Relaxed point defects in Pb2ZrTiO6 (I4mm)

Each is one defect in a periodic cell, named by the atoms that it adds and removes. Nearby atoms may have rearranged, and its site needn't be the most stable one. Unless it was free, the lattice is the bulk crystal's, which may come from another functional.

One O vacancy (O35Pb12Ti6Zr6, charge +2), loosely relaxed in r2SCAN:
59
Lattice="8.5179 2.8393 -4.2139 -2.8393 8.5179 -4.2139 2.8393 8.5179 4.2139" pbc="T T T"
Zr 5.693 11.355 -7.072
O 4.233 9.91 -6.758
O 2.762 8.467 -4.738
O 5.695 5.62 -4.634
Pb 5.699 8.398 -4.291
Pb 0.212 8.498 -4.296
Pb 2.724 11.389 -4.263
Pb 5.632 14.318 -4.292
Pb 2.815 5.714 -4.195
O 4.352 10.015 -2.78
O 7.023 10.019 -2.805
O 4.335 12.703 -2.761
O 7.02 12.681 -2.825
O 1.361 4.291 -2.662
O 4.321 7.057 -2.703
O 7.059 7.071 -2.701
O 1.397 9.98 -2.672
O 1.388 12.736 -2.706
O 7.045 15.644 -2.694
O 4.299 15.658 -2.698
O 4.295 4.287 -2.627
O 7.07 4.275 -2.572
O -1.391 7.06 -2.571
O 1.397 7.068 -2.646
O -1.384 9.95 -2.523
Ti -0.031 5.705 -2.383
Zr 2.91 8.552 -2.359
Zr 8.501 8.586 -2.369
Ti -0.061 11.333 -2.39
Zr 8.471 14.13 -2.377
Zr 2.855 14.178 -2.357
Ti 5.712 17.078 -2.358
Zr 2.789 2.829 -2.318
Ti 5.698 5.64 -2.35
Ti 5.677 11.362 -2.274
O 0.037 11.456 -0.552
O -0.016 5.577 -0.55
O 5.689 5.711 -0.535
O 5.764 11.365 -0.493
O 2.818 2.804 -0.362
O 2.872 8.52 -0.402
O 8.521 8.554 -0.408
O 2.839 14.189 -0.395
Pb -0.038 3.047 -0.108
Pb 0.091 8.514 -0.122
Pb -0.002 13.99 -0.103
Pb 2.853 5.653 -0.045
Pb 5.733 8.455 -0.02
Pb 2.767 11.424 -0.03
Pb 8.377 11.381 -0.006
O 1.451 7.151 1.445
O 1.445 4.239 1.546
O 4.223 7.129 1.521
O 1.442 9.881 1.454
O 4.211 9.885 1.518
O 1.438 12.787 1.537
O 7.132 9.894 1.578
Ti 2.869 8.519 1.694
O 2.815 8.516 3.61

One O vacancy (O35Pb12Ti6Zr6), loosely relaxed in r2SCAN:
59
Lattice="8.5179 2.8393 -4.2139 -2.8393 8.5179 -4.2139 2.8393 8.5179 4.2139" pbc="T T T"
Zr 5.743 11.301 -6.972
O 4.079 10.066 -6.75
O 5.597 5.736 -4.662
O 2.79 8.517 -4.732
Pb 3.367 11.31 -4.597
Pb 5.726 13.693 -4.646
Pb 0.349 8.402 -4.508
Pb 5.748 8.435 -4.303
Pb 2.942 5.701 -4.232
O 7.047 10.004 -2.753
O 1.36 4.295 -2.72
O 4.27 4.325 -2.651
O 7.027 4.362 -2.709
O 1.384 7.054 -2.724
O 4.271 7.056 -2.661
O 7.012 7.119 -2.687
O 4.35 9.973 -2.686
O 7.035 12.695 -2.714
O -1.41 7.036 -2.556
O 1.28 9.927 -2.596
O 7.101 15.758 -2.595
O -1.535 10.079 -2.524
O 4.309 12.693 -2.52
O 1.229 12.858 -2.53
Zr 2.897 14.141 -2.456
O 4.193 15.775 -2.516
Ti 0.005 5.692 -2.402
Ti 5.68 5.681 -2.362
Zr 2.865 8.572 -2.372
Ti 0.042 11.315 -2.442
Zr 8.464 14.179 -2.414
Ti 5.746 16.99 -2.443
Zr 2.828 2.864 -2.262
Zr 8.491 8.543 -2.265
Ti 5.696 11.345 -2.26
O 0.003 5.635 -0.576
O 5.744 5.621 -0.522
O 5.746 11.299 -0.467
O -0.039 11.418 -0.545
O 2.708 14.253 -0.456
O 2.787 8.529 -0.409
O 2.676 2.877 -0.308
O 8.438 8.681 -0.307
Pb 0.225 13.933 -0.313
Pb 0.032 2.982 -0.053
Pb 0.082 8.474 -0.084
Pb 2.808 5.673 0.009
Pb 5.732 8.533 0.035
Pb 8.427 11.329 -0.014
Pb 2.862 11.365 -0.019
O 1.422 7.145 1.499
O 4.193 7.154 1.51
O 1.431 9.889 1.493
O 4.181 9.925 1.539
O 1.47 12.782 1.481
O 1.383 4.28 1.558
O 7.044 9.916 1.621
Ti 2.844 8.528 1.76
O 2.779 8.515 3.638

One O vacancy (O35Pb12Ti6Zr6, charge +1, atomic moments summing to 0.5 μB), loosely relaxed in r2SCAN:
59
Lattice="8.5179 2.8393 -4.2139 -2.8393 8.5179 -4.2139 2.8393 8.5179 4.2139" pbc="T T T"
Zr 5.74 11.311 -6.982
O 4.125 10.006 -6.742
O 2.792 8.59 -4.743
O 5.652 5.654 -4.639
Pb 0.289 8.241 -4.559
Pb 3.207 11.16 -4.59
Pb 5.935 14.03 -4.593
Pb 5.714 8.451 -4.279
Pb 2.927 5.655 -4.213
O 7.026 10.008 -2.786
O 7.047 12.689 -2.792
O 1.359 4.295 -2.718
O 1.395 7.047 -2.719
O 4.294 7.063 -2.709
O 7.019 7.1 -2.665
O 4.346 9.976 -2.716
O 4.336 12.679 -2.667
O 4.253 4.331 -2.629
O 7.023 4.308 -2.589
O -1.379 7.051 -2.566
O 1.361 9.999 -2.573
O 7.007 15.644 -2.625
Ti 0.045 11.284 -2.47
O 1.227 12.869 -2.514
Zr 2.919 14.104 -2.515
O 4.157 15.793 -2.512
Ti 5.748 17.001 -2.458
Ti -0.007 5.683 -2.378
Zr 2.861 8.537 -2.369
O -1.519 10.063 -2.437
Zr 8.496 14.174 -2.383
Ti 5.685 5.674 -2.331
Zr 8.484 8.577 -2.285
Ti 5.693 11.359 -2.28
Zr 2.805 2.85 -2.247
O 0 5.601 -0.559
O 5.636 5.727 -0.502
O -0.104 11.445 -0.538
O 5.745 11.359 -0.491
O 2.745 14.282 -0.489
O 2.829 8.514 -0.404
O 2.695 2.904 -0.281
O 8.421 8.613 -0.316
Pb 0.268 13.941 -0.348
Pb 0.081 8.497 -0.097
Pb -0.006 3.015 -0.032
Pb 2.822 5.658 -0.004
Pb 5.718 8.507 0.013
Pb 2.862 11.322 -0.011
Pb 8.399 11.371 0.012
O 1.421 7.164 1.509
O 1.441 9.897 1.456
O 4.19 9.926 1.536
O 1.459 12.795 1.478
O 1.345 4.261 1.61
O 4.187 7.16 1.554
O 7.092 9.969 1.615
Ti 2.855 8.51 1.759
O 2.791 8.536 3.653

One O vacancy (O35Pb12Ti6Zr6, charge +2), relaxed in HSE06:
59
Lattice="8.5179 2.8393 -4.2139 -2.8393 8.5179 -4.2139 2.8393 8.5179 4.2139" pbc="T T T"
Zr 5.695 11.353 -7.089
O 4.233 9.915 -6.774
O 2.768 8.472 -4.764
O 5.698 5.616 -4.649
Pb 5.691 8.403 -4.261
Pb 0.223 8.502 -4.279
Pb 5.633 14.319 -4.265
Pb 2.814 5.715 -4.173
Pb 2.717 11.386 -4.238
O 4.35 10.013 -2.775
O 7.024 10.017 -2.802
O 4.335 12.704 -2.764
O 7.024 12.682 -2.815
O 1.362 4.29 -2.661
O 1.398 7.069 -2.656
O 4.317 7.057 -2.708
O 7.061 7.073 -2.707
O 1.397 9.975 -2.678
O 1.388 12.737 -2.707
O 7.048 15.643 -2.699
O 4.296 15.657 -2.705
O 4.295 4.283 -2.632
O 7.073 4.273 -2.591
O -1.392 7.062 -2.584
O -1.386 9.945 -2.537
Ti -0.033 5.706 -2.379
Zr 2.907 8.55 -2.352
Zr 8.504 8.584 -2.365
Ti -0.065 11.33 -2.386
Zr 8.475 14.131 -2.373
Zr 2.854 14.177 -2.353
Ti 5.714 17.082 -2.359
Zr 2.789 2.83 -2.315
Ti 5.698 5.639 -2.348
Ti 5.677 11.363 -2.267
O -0.017 5.584 -0.568
O 5.69 5.709 -0.557
O 0.03 11.452 -0.572
O 5.754 11.362 -0.507
O 2.818 2.799 -0.374
O 2.875 8.519 -0.413
O 8.525 8.554 -0.424
O 2.839 14.189 -0.409
Pb -0.046 3.055 -0.086
Pb 0.093 8.517 -0.093
Pb -0.002 13.984 -0.082
Pb 2.854 5.656 -0.024
Pb 5.73 8.462 0.002
Pb 2.775 11.423 -0.01
Pb 8.37 11.387 0.015
O 1.454 7.151 1.449
O 1.444 4.241 1.539
O 4.223 7.127 1.517
O 1.447 9.881 1.452
O 4.209 9.884 1.524
O 1.439 12.782 1.528
O 7.128 9.894 1.568
Ti 2.873 8.52 1.701
O 2.816 8.514 3.598

One O vacancy (O35Pb12Ti6Zr6, charge +1, atomic moments summing to 0.4 μB), relaxed in HSE06:
59
Lattice="8.5179 2.8393 -4.2139 -2.8393 8.5179 -4.2139 2.8393 8.5179 4.2139" pbc="T T T"
Zr 5.739 11.313 -7.001
O 4.134 10.004 -6.76
O 2.792 8.592 -4.761
O 5.651 5.651 -4.654
Pb 3.215 11.162 -4.575
Pb 5.947 14.033 -4.577
Pb 0.303 8.233 -4.548
Pb 5.713 8.443 -4.251
Pb 2.926 5.661 -4.191
Pb 8.513 5.857 -4.218
O 7.025 10.007 -2.778
O 7.043 12.693 -2.798
O 1.357 4.294 -2.713
O 1.391 7.053 -2.723
O 4.288 7.064 -2.702
O 7.019 7.099 -2.663
O 4.344 9.979 -2.725
O 4.332 12.681 -2.67
O 4.253 4.328 -2.626
O 7.02 4.307 -2.6
O -1.385 7.056 -2.583
O 1.349 9.996 -2.572
O 7.006 15.648 -2.629
O -1.517 10.052 -2.454
Ti 0.047 11.283 -2.464
O 1.229 12.866 -2.532
Zr 2.914 14.109 -2.502
O 4.164 15.786 -2.534
Ti 5.75 17 -2.45
Ti -0.01 5.685 -2.372
Zr 2.855 8.544 -2.363
Zr 8.492 14.179 -2.38
Ti 5.684 5.674 -2.327
Zr 8.483 8.576 -2.277
Ti 5.69 11.361 -2.271
Zr 2.804 2.85 -2.241
O -0.007 5.609 -0.58
O -0.108 11.45 -0.553
O 5.647 5.716 -0.518
O 5.74 11.361 -0.508
O 2.743 14.284 -0.5
O 2.83 8.513 -0.418
O 2.702 2.891 -0.29
O 8.43 8.602 -0.327
Pb 0.276 13.931 -0.334
Pb 0.085 8.499 -0.072
Pb 2.816 5.661 0.02
Pb 5.72 8.513 0.037
Pb 2.862 11.321 0.004
Pb 8.399 11.372 0.039
O 1.419 7.164 1.517
O 4.183 7.162 1.541
O 1.44 9.9 1.459
O 4.188 9.926 1.541
O 1.456 12.795 1.472
O 1.342 4.267 1.597
O 7.088 9.972 1.606
Ti 2.855 8.509 1.765
O 2.805 8.531 3.638

One O vacancy (O35Pb12Ti6Zr6), relaxed in HSE06:
59
Lattice="8.5179 2.8393 -4.2139 -2.8393 8.5179 -4.2139 2.8393 8.5179 4.2139" pbc="T T T"
Zr 5.742 11.3 -6.978
O 4.09 10.058 -6.767
O 2.785 8.522 -4.751
O 5.604 5.731 -4.674
Pb 3.373 11.297 -4.587
Pb 5.734 13.679 -4.637
Pb 0.357 8.401 -4.492
Pb 5.75 8.441 -4.272
Pb 2.941 5.707 -4.213
O 1.356 4.294 -2.721
O 7.028 4.355 -2.716
O 1.382 7.061 -2.729
O 4.274 7.054 -2.662
O 7.016 7.118 -2.683
O 4.346 9.978 -2.693
O 7.049 10.001 -2.747
O 7.033 12.697 -2.715
O 4.267 4.325 -2.65
O -1.411 7.043 -2.576
O 1.286 9.931 -2.599
O 7.091 15.758 -2.601
O -1.528 10.068 -2.544
O 4.307 12.693 -2.539
O 1.232 12.858 -2.542
O 4.191 15.772 -2.54
Ti 0.003 5.695 -2.4
Ti 5.683 5.676 -2.357
Zr 2.864 8.57 -2.364
Ti 0.05 11.311 -2.436
Zr 2.893 14.145 -2.443
Zr 8.457 14.185 -2.405
Ti 5.742 16.986 -2.439
Zr 2.823 2.865 -2.257
Zr 8.49 8.543 -2.257
Ti 5.696 11.343 -2.249
O -0.009 5.642 -0.6
O -0.046 11.418 -0.562
O 5.744 5.618 -0.539
O 5.736 11.309 -0.479
O 2.711 14.262 -0.466
O 2.791 8.528 -0.421
O 2.688 2.873 -0.318
O 8.448 8.674 -0.319
Pb 0.229 13.921 -0.292
Pb 0.083 8.47 -0.061
Pb 0.035 2.987 -0.026
Pb 2.806 5.67 0.03
Pb 8.424 11.335 0.011
Pb 2.858 11.359 0
Pb 5.734 8.537 0.058
O 1.42 7.148 1.505
O 4.185 7.157 1.504
O 1.425 9.891 1.496
O 4.178 9.925 1.546
O 1.463 12.786 1.471
O 1.378 4.281 1.555
O 7.045 9.928 1.61
Ti 2.843 8.531 1.769
O 2.787 8.515 3.627

One Ti vacancy (O36Pb12Ti5Zr6, charge -4), loosely relaxed in r2SCAN:
59
Lattice="8.5179 2.8393 -4.2139 -2.8393 8.5179 -4.2139 2.8393 8.5179 4.2139" pbc="T T T"
Zr 5.602 11.339 -6.852
O 4.308 9.757 -6.792
O 2.822 8.366 -4.768
O 5.708 11.336 -4.823
O 5.672 5.663 -4.662
Pb 2.907 5.897 -4.293
Pb -0.008 8.627 -4.277
Pb 8.074 11.379 -4.298
Pb 8.381 16.969 -4.292
Pb 8.485 5.74 -4.244
Pb 3.31 11.358 -4.246
Pb 5.677 8.731 -4.111
Pb 5.705 13.998 -4.066
O 4.282 4.333 -2.665
O 1.434 6.997 -2.706
O 4.277 7.045 -2.66
O -1.285 7.134 -2.706
O 7.047 7.069 -2.685
O 4.194 9.873 -2.736
O 7.203 9.947 -2.692
O -1.393 9.96 -2.743
O 4.14 12.736 -2.651
O 7.177 12.787 -2.659
O 4.343 15.608 -2.692
O 7.056 15.594 -2.71
O 1.362 4.262 -2.647
O 7.1 4.367 -2.629
O 1.316 9.924 -2.625
O 1.266 12.817 -2.587
Ti 5.672 5.643 -2.377
Ti 0 5.676 -2.411
Ti 0.029 11.352 -2.391
Zr 2.799 14.277 -2.397
Zr 8.645 14.257 -2.414
Ti 5.648 17.053 -2.406
Zr 2.872 2.878 -2.299
Zr 2.786 8.508 -2.296
Zr 8.545 8.481 -2.329
Pb 7.832 11.469 -0.752
O 0.032 5.632 -0.575
O 5.639 5.643 -0.552
O -0.08 11.358 -0.556
Pb 3.423 11.588 -0.558
O 2.948 8.543 -0.354
O 8.594 8.541 -0.38
O 2.939 14.15 -0.438
O 2.843 2.837 -0.328
O 5.643 11.192 -0.261
Pb 2.837 5.685 -0.007
Pb 5.562 8.693 -0.043
O 1.41 4.146 1.5
O 4.229 7.171 1.494
O 1.428 12.942 1.499
O 1.578 7.008 1.566
O 1.44 9.836 1.618
O 4.286 9.823 1.697
O 7.118 9.82 1.678
Ti 2.789 8.571 1.787
O 2.848 8.457 3.651

One Ti vacancy (O36Pb12Ti5Zr6, charge -2), loosely relaxed in r2SCAN:
59
Lattice="8.5179 2.8393 -4.2139 -2.8393 8.5179 -4.2139 2.8393 8.5179 4.2139" pbc="T T T"
Zr 5.587 11.396 -6.861
O 4.419 9.681 -6.682
O 5.819 12.019 -4.882
O 2.832 8.256 -4.821
O 5.741 5.924 -4.73
Pb 8.286 17.031 -4.456
Pb 8.356 5.769 -4.382
Pb -0.095 8.598 -4.401
Pb 8.175 11.352 -4.363
Pb 2.851 5.825 -4.248
Pb 2.853 11.423 -4.25
Pb 5.572 8.65 -4.126
Pb 5.717 13.789 -3.662
O -1.453 10.074 -3.001
O 6.993 4.277 -2.879
O 4.378 15.509 -2.892
O 6.959 15.474 -2.915
O 4.243 4.359 -2.787
O 4.087 9.945 -2.824
O 7.164 9.926 -2.776
O 1.3 4.197 -2.729
O 1.239 9.844 -2.697
O 1.566 6.865 -2.562
O 7.151 6.978 -2.614
O 4.372 7.115 -2.625
O 4.205 12.767 -2.579
O -1.188 7.307 -2.467
O 1.492 12.6 -2.518
O 7.24 12.766 -2.545
Zr 8.718 14.285 -2.467
Zr 2.819 2.863 -2.357
Ti 5.685 5.614 -2.414
Ti -0.036 5.721 -2.442
Zr 8.519 8.492 -2.401
Ti -0.055 11.31 -2.436
Zr 2.722 14.244 -2.359
Ti 5.671 17.062 -2.427
Zr 2.773 8.522 -2.322
Pb 3.441 11.404 -0.662
Pb 7.857 11.357 -0.725
O 0.085 5.528 -0.587
O 5.708 5.467 -0.6
O -0.218 11.175 -0.602
O 2.995 3.023 -0.38
O 3.009 8.745 -0.365
O 8.639 8.725 -0.435
O 2.884 14.427 -0.413
O 5.648 11.029 -0.273
Pb 2.684 5.632 -0.17
Pb 5.575 8.578 -0.1
O 1.501 7.145 1.442
O 4.181 7.096 1.396
O 1.342 13.074 1.419
O 1.595 4.318 1.56
O 7.182 9.817 1.703
O 1.583 9.962 1.733
Ti 2.8 8.542 1.77
O 4.384 9.712 1.836
O 2.891 8.255 3.667

One Ti vacancy (O36Pb12Ti5Zr6, charge -3, atomic moments summing to 0.9 μB), loosely relaxed in r2SCAN:
59
Lattice="8.5179 2.8393 -4.2139 -2.8393 8.5179 -4.2139 2.8393 8.5179 4.2139" pbc="T T T"
Zr 5.596 11.355 -6.865
O 4.312 9.759 -6.772
O 2.81 8.35 -4.77
O 5.714 11.373 -4.824
O 5.658 5.695 -4.672
Pb 8.49 5.771 -4.253
Pb 2.918 5.915 -4.29
Pb -0.012 8.643 -4.29
Pb 8.068 11.372 -4.299
Pb 8.387 16.999 -4.277
Pb 3.315 11.351 -4.238
Pb 5.682 8.702 -4.091
Pb 5.699 13.988 -4.05
O 4.196 9.871 -2.758
O -1.396 9.966 -2.766
O 4.266 4.346 -2.692
O 1.44 6.989 -2.692
O -1.294 7.132 -2.712
O 4.279 7.056 -2.661
O 7.037 7.08 -2.687
O 7.195 9.951 -2.69
O 4.139 12.741 -2.65
O 7.168 12.782 -2.656
O 4.332 15.616 -2.722
O 7.047 15.597 -2.719
O 1.34 4.247 -2.646
O 7.084 4.372 -2.646
O 1.312 9.928 -2.631
O 1.262 12.821 -2.578
Ti 5.666 5.642 -2.383
Ti -0.004 5.686 -2.418
Ti 0.02 11.352 -2.391
Zr 2.798 14.28 -2.399
Zr 8.64 14.264 -2.438
Ti 5.646 17.061 -2.412
Zr 2.868 2.881 -2.298
Zr 2.778 8.519 -2.298
Zr 8.546 8.491 -2.325
Pb 7.807 11.475 -0.767
O 0.006 5.622 -0.577
O 5.627 5.628 -0.556
O -0.09 11.333 -0.554
Pb 3.401 11.602 -0.532
O 2.96 8.571 -0.352
O 8.595 8.581 -0.376
O 2.947 14.157 -0.438
O 2.851 2.851 -0.328
O 5.628 11.18 -0.267
Pb 2.843 5.678 0.005
Pb 5.553 8.677 -0.028
O 1.404 4.149 1.502
O 1.566 7.021 1.54
O 4.219 7.166 1.483
O 1.425 12.943 1.469
O 1.441 9.848 1.627
O 4.292 9.814 1.717
O 7.119 9.83 1.683
Ti 2.78 8.578 1.785
O 2.837 8.426 3.65

One Ti vacancy (O36Pb12Ti5Zr6), loosely relaxed in r2SCAN:
59
Lattice="8.5179 2.8393 -4.2139 -2.8393 8.5179 -4.2139 2.8393 8.5179 4.2139" pbc="T T T"
O 4.144 10.005 -6.91
Zr 5.707 11.334 -6.82
O 5.67 11.546 -4.842
O 5.794 5.791 -4.66
O 2.876 8.578 -4.742
Pb 5.635 8.244 -4.455
Pb 0.04 8.324 -4.332
Pb 3.277 11.4 -4.274
Pb 8.035 11.372 -4.279
Pb 8.398 5.693 -4.246
Pb 5.652 13.876 -4.153
O 4.258 4.279 -2.834
O 4.259 7.03 -2.77
O 4.506 9.884 -2.766
O 1.449 4.334 -2.729
O 7.026 4.319 -2.736
O 1.41 7.08 -2.667
O 6.865 9.899 -2.729
O -1.308 10 -2.662
O 4.168 12.829 -2.718
O 7.149 12.814 -2.726
O -1.307 7.107 -2.638
O 7.013 7.052 -2.649
O 1.539 10.116 -2.564
O 4.252 15.774 -2.587
O 7.133 15.781 -2.605
O 1.211 12.95 -2.503
Ti -0.012 5.656 -2.374
Ti 5.632 5.667 -2.395
Ti 0.06 11.317 -2.405
Zr 8.525 14.182 -2.42
Ti 5.682 17.054 -2.387
Zr 2.805 8.498 -2.342
Zr 8.523 8.452 -2.328
Zr 2.809 14.215 -2.35
Zr 2.859 2.869 -2.166
O 5.67 10.38 -2.044
O 5.542 5.655 -0.581
O -0.072 5.64 -0.539
O 0.05 11.458 -0.525
O 2.936 8.584 -0.413
O 8.527 8.593 -0.392
O 2.892 14.381 -0.381
O 2.895 2.993 -0.266
Pb -0.055 13.951 -0.218
Pb 2.812 11.28 -0.07
Pb 5.616 14.197 -0.074
Pb 2.841 5.66 0.025
Pb 5.672 8.467 0.026
Pb 8.507 11.296 -0.044
O 1.515 12.857 1.439
O 4.215 7.238 1.526
O 1.584 10.022 1.51
O 4.303 9.986 1.465
O 7.11 9.984 1.475
O 1.414 4.236 1.623
O 1.413 7.182 1.583
Ti 2.785 8.535 1.765
O 2.858 8.619 3.618

One Ti vacancy (O36Pb12Ti5Zr6, charge +2), loosely relaxed in r2SCAN:
59
Lattice="8.5179 2.8393 -4.2139 -2.8393 8.5179 -4.2139 2.8393 8.5179 4.2139" pbc="T T T"
O 4.274 9.757 -6.957
Zr 5.65 11.353 -6.829
O 5.127 11.382 -4.864
O 2.797 8.466 -4.791
O 5.609 5.705 -4.638
Pb 8.352 5.658 -4.356
Pb 5.44 8.998 -4.38
Pb 8.226 16.88 -4.412
Pb 5.625 14.124 -4.272
Pb 0.063 8.464 -4.216
Pb 3.296 11.758 -3.83
O 6.991 4.237 -2.958
O 4.192 4.237 -2.902
O 7.199 12.488 -2.875
O 3.99 10.077 -2.776
O 7.036 10.123 -2.824
O 1.362 4.225 -2.691
O 6.924 15.533 -2.717
O 4.131 15.811 -2.734
Ti 5.653 5.635 -2.554
O 7.113 6.938 -2.619
O 1.424 6.971 -2.649
O -1.543 10.137 -2.615
O 1.63 12.556 -2.588
O 4.304 7.011 -2.545
Zr 8.538 8.444 -2.45
O 1.157 9.773 -2.528
O 4.365 13.097 -2.546
Ti -0.05 5.658 -2.353
O -1.27 7.215 -2.407
Zr 2.813 8.461 -2.357
Ti -0.02 11.266 -2.353
Zr 8.527 14.233 -2.378
Ti 5.625 17.044 -2.401
Zr 2.861 2.837 -2.163
Zr 2.781 14.325 -2.172
O 6.663 11.348 -2.127
O 5.677 5.171 -0.666
O 0.056 5.681 -0.487
O 8.548 8.534 -0.485
O 0.01 11.322 -0.478
O 2.755 8.598 -0.39
O 2.932 2.892 -0.254
Pb 0.162 8.438 -0.324
O 2.749 14.37 -0.251
Pb 2.884 5.604 -0.094
Pb 8.492 11.273 -0.113
Pb 5.652 8.518 -0.03
Pb 2.815 11.283 0.006
Pb 5.631 14.193 -0.035
O 4.171 7.101 1.363
O 4.356 9.876 1.442
O 7.161 9.97 1.45
O 1.414 7.233 1.562
O 1.407 12.864 1.613
O 1.674 4.406 1.668
O 1.614 10.034 1.67
Ti 2.799 8.498 1.783
O 2.954 8.451 3.636

One Ti vacancy (O36Pb12Ti5Zr6, charge +4), loosely relaxed in r2SCAN:
59
Lattice="8.5179 2.8393 -4.2139 -2.8393 8.5179 -4.2139 2.8393 8.5179 4.2139" pbc="T T T"
O 4.323 9.85 -6.881
Zr 5.817 11.378 -6.748
O 6.162 11.146 -4.786
O 2.932 8.454 -4.727
Pb 2.72 11.444 -4.624
O 5.812 5.744 -4.468
Pb 0.014 8.718 -4.439
Pb 5.594 8.636 -4.294
Pb 5.675 14.321 -4.311
Pb 7.852 11.082 -3.593
O -1.179 7.127 -2.953
O 4.119 10.174 -2.912
O 1.566 6.857 -2.754
O 1.683 12.518 -2.799
O 7.059 4.154 -2.654
O 1.257 9.813 -2.695
O -1.384 10.131 -2.728
O 1.227 4.151 -2.628
O 4.317 4.312 -2.63
O 7.281 12.804 -2.618
Zr 2.654 14.306 -2.622
O 7.14 15.661 -2.632
O 7.353 6.783 -2.473
O 4.571 7.255 -2.458
O 4.432 15.409 -2.487
Ti 5.681 5.715 -2.44
Zr 2.746 8.5 -2.396
O 6.906 9.573 -2.414
Ti 0.154 11.387 -2.433
Ti 5.708 17.047 -2.389
Zr 2.826 2.891 -2.328
Ti -0.006 5.812 -2.313
Zr 8.578 8.356 -2.255
O 4.716 11.276 -2.175
Zr 8.568 14.307 -2.221
O 4.583 11.004 -0.809
O 3.05 13.699 -0.687
O 0.423 11.536 -0.565
O 5.865 5.552 -0.471
O -0.047 5.987 -0.495
O 2.973 2.787 -0.422
O 2.937 8.519 -0.435
Pb 5.576 8.656 -0.41
Pb 5.41 14.276 -0.37
O 8.597 8.296 -0.299
Pb 2.625 5.916 -0.174
Pb -0.005 2.79 -0.053
Pb -0.039 14.175 -0.08
Pb 8.625 11.391 0.058
Pb 2.596 11.694 0.062
O 1.151 7.449 1.483
O 7.228 9.92 1.527
O 1.758 10.258 1.518
O 1.747 4.386 1.556
O 3.96 7.004 1.601
O 4.413 9.768 1.576
O 1.447 13.013 1.555
Ti 2.894 8.695 1.758
O 2.825 8.645 3.61

One Ti vacancy (O36Pb12Ti5Zr6, charge -1, atomic moments summing to 0.9 μB), loosely relaxed in r2SCAN:
59
Lattice="8.5179 2.8393 -4.2139 -2.8393 8.5179 -4.2139 2.8393 8.5179 4.2139" pbc="T T T"
O 4.133 9.957 -7.013
Zr 5.684 11.348 -6.761
O 2.717 8.542 -4.862
O 5.672 11.269 -4.804
O 5.726 5.673 -4.552
Pb 5.774 14.286 -4.404
Pb 8.408 17.05 -4.354
Pb 8.367 5.665 -4.297
Pb -0.017 8.558 -4.319
Pb 2.837 11.184 -4.338
Pb 5.595 8.921 -4.17
Pb 7.996 11.461 -4.095
O 7.086 4.266 -2.801
O -1.356 7.015 -2.793
O 1.35 7.009 -2.819
O 4.11 9.853 -2.771
O 7.045 13.024 -2.767
O 1.471 4.333 -2.661
O 7.116 9.838 -2.686
O 1.284 9.853 -2.68
O -1.39 10.022 -2.687
O 7.211 15.848 -2.664
O 4.425 4.167 -2.639
O 7.194 6.919 -2.623
O 1.69 12.525 -2.649
Zr 2.741 14.307 -2.591
O 4.542 15.35 -2.64
O 4.322 6.994 -2.486
Ti 0.025 11.357 -2.46
Ti 5.637 17.04 -2.485
Ti 0.014 5.66 -2.4
Ti 5.656 5.688 -2.392
Zr 8.538 8.485 -2.387
Zr 2.827 2.864 -2.324
Zr 2.762 8.461 -2.334
Zr 8.502 14.298 -2.289
O 5.004 12.03 -1.292
O 0.131 5.661 -0.58
O 0.072 11.492 -0.61
O 3.038 14.013 -0.611
O 5.887 5.505 -0.503
O 5.753 11.239 -0.516
O 2.963 2.753 -0.396
O 8.6 8.338 -0.425
O 2.848 8.444 -0.375
Pb 5.491 8.778 -0.31
Pb 2.599 11.555 -0.27
Pb 5.452 14.292 -0.283
Pb 2.626 5.829 -0.15
Pb 8.497 11.482 -0.085
O 1.627 4.268 1.443
O 7.052 9.795 1.368
O 4.249 9.901 1.437
O 1.554 12.81 1.45
O 1.536 7.087 1.578
O 4.244 7.161 1.552
O 1.433 9.94 1.615
Ti 2.759 8.625 1.755
O 2.889 8.571 3.603

One Ti vacancy (O36Pb12Ti5Zr6, charge +1, atomic moments summing to 0.8 μB), loosely relaxed in r2SCAN:
59
Lattice="8.5179 2.8393 -4.2139 -2.8393 8.5179 -4.2139 2.8393 8.5179 4.2139" pbc="T T T"
O 4.147 9.945 -6.991
Zr 5.693 11.358 -6.758
O 2.728 8.466 -4.845
O 5.69 11.295 -4.789
O 5.728 5.694 -4.553
Pb 2.807 11.226 -4.366
Pb 5.766 14.311 -4.418
Pb 8.379 5.691 -4.289
Pb -0.002 8.524 -4.292
Pb 8.382 17.052 -4.346
Pb 5.588 8.942 -4.141
Pb 7.982 11.467 -4.087
O 7.062 4.259 -2.795
O -1.333 7.034 -2.777
O 1.39 7.001 -2.789
O 4.075 9.944 -2.788
O 7.023 13.034 -2.804
O 4.36 4.183 -2.722
O 1.467 4.313 -2.7
O 1.256 9.836 -2.687
O 7.127 9.879 -2.681
O -1.407 10.041 -2.689
O 4.487 15.397 -2.71
O 7.187 15.828 -2.672
O 7.17 6.932 -2.6
O 1.717 12.495 -2.641
O 4.29 7 -2.532
Ti 0.019 11.356 -2.454
Zr 2.745 14.276 -2.545
Ti 5.637 17.03 -2.472
Ti 0.008 5.658 -2.402
Ti 5.653 5.683 -2.407
Zr 8.535 8.491 -2.402
Zr 2.824 2.849 -2.293
Zr 2.763 8.511 -2.315
Zr 8.497 14.314 -2.288
O 5.125 11.92 -1.525
O 5.78 11.251 -0.719
O 0.13 5.65 -0.584
O 0.085 11.489 -0.6
O 3.044 14.025 -0.584
O 5.835 5.487 -0.522
O 2.974 2.791 -0.382
O 2.865 8.448 -0.358
O 8.635 8.352 -0.434
Pb 2.614 5.811 -0.169
Pb 2.566 11.534 -0.212
Pb 5.483 8.565 -0.12
Pb 8.558 11.445 -0.067
Pb 5.536 14.384 -0.128
O 7.056 9.801 1.389
O 4.252 9.908 1.43
O 1.627 4.275 1.465
O 4.281 7.175 1.539
O 1.547 12.809 1.468
O 1.539 7.095 1.581
O 1.421 9.939 1.605
Ti 2.738 8.624 1.754
O 2.868 8.564 3.608
